Relaxed structures: InAs/In0.5625Ga0.4375As0.375Sb0.625 on GaSb(001)

Each layer is strained to the substrate's lattice, and an alloy is one quasirandom cell.

A superlattice of the two layers (As31Ga9In39Sb17), relaxed in r2SCAN:
96
Lattice="8.6394 0 0 0 8.6394 0 0 0 36.9139" pbc="T T T"
In 4.287 4.357 0.835
In 0.033 4.355 0.885
In 0.006 8.613 0.866
In 4.32 8.612 0.868
As 6.467 4.349 2.33
As 2.174 4.331 2.398
As 2.163 8.634 2.376
As 6.481 8.616 2.363
In 6.475 2.171 3.832
In 2.165 2.156 3.876
In 2.163 6.49 3.894
In 6.475 6.474 3.883
As 4.331 2.162 5.364
As 8.629 2.164 5.352
As 4.322 6.481 5.388
As 8.636 6.479 5.378
In 4.323 0.008 6.875
In 8.635 0.008 6.864
In 4.32 4.316 6.878
In 8.637 4.315 6.868
As 2.155 0.003 8.368
As 6.483 0.002 8.37
As 2.154 4.318 8.373
As 6.483 4.318 8.372
In 2.153 2.159 9.874
In 6.484 2.158 9.868
In 2.153 6.481 9.874
In 6.484 6.482 9.867
As 4.322 2.16 11.357
As 8.634 2.151 11.377
As 4.324 6.476 11.362
As 8.633 6.485 11.383
In 4.324 0.002 12.854
In 8.633 0.002 12.897
In 4.333 4.314 12.861
In 8.624 4.314 12.869
As 2.161 4.314 14.335
As 2.179 0.001 14.365
As 6.457 0.011 14.389
As 6.477 4.303 14.389
In 2.181 2.172 15.849
In 2.179 6.463 15.838
In 6.456 2.155 15.923
In 6.458 6.478 15.87
As 0.013 6.492 17.315
As 0.033 2.131 17.358
As 4.282 2.228 17.435
As 4.305 6.402 17.387
Ga 4.286 4.336 18.745
In 0.026 4.329 18.797
In 0.084 8.61 18.872
In 4.247 8.611 18.871
Sb 6.358 4.324 20.334
Sb 2.278 4.409 20.42
Sb 6.482 0.005 20.502
As 2.172 8.523 20.475
In 2.209 2.059 21.932
Ga 2.209 6.562 21.965
In 6.407 2.226 22.135
In 6.421 6.424 22.133
Sb 0.144 6.409 23.576
Sb 0.063 2.234 23.656
Sb 4.163 6.517 23.748
Sb 4.228 2.126 23.834
Ga 0.183 4.339 25.173
Ga 4.135 4.339 25.248
In 0.043 8.621 25.264
Ga 4.253 8.623 25.362
Sb 6.509 4.338 26.492
As 6.396 8.631 26.617
As 2.123 4.324 26.712
As 2.222 8.638 26.798
Ga 2.117 2.178 28.076
Ga 2.119 6.462 28.071
In 6.536 2.103 28.16
In 6.545 6.545 28.166
As 0.149 2.119 29.543
As 0.148 6.513 29.527
Sb 4.189 2.223 29.695
Sb 4.204 6.41 29.668
In 0.08 4.326 30.995
In 0.179 8.62 31.115
Ga 4.25 4.332 31.232
In 4.158 8.618 31.337
Sb 6.451 4.323 32.624
Sb 6.545 0.012 32.725
Sb 2.187 4.405 32.826
As 2.099 8.543 32.933
In 2.14 2.087 34.387
In 6.491 2.198 34.405
Ga 2.141 6.549 34.378
In 6.496 6.458 34.394
Sb 0.096 6.474 36.014
Sb 4.224 6.502 35.979
Sb 4.313 2.15 36.091
Sb 0.001 2.175 36.123
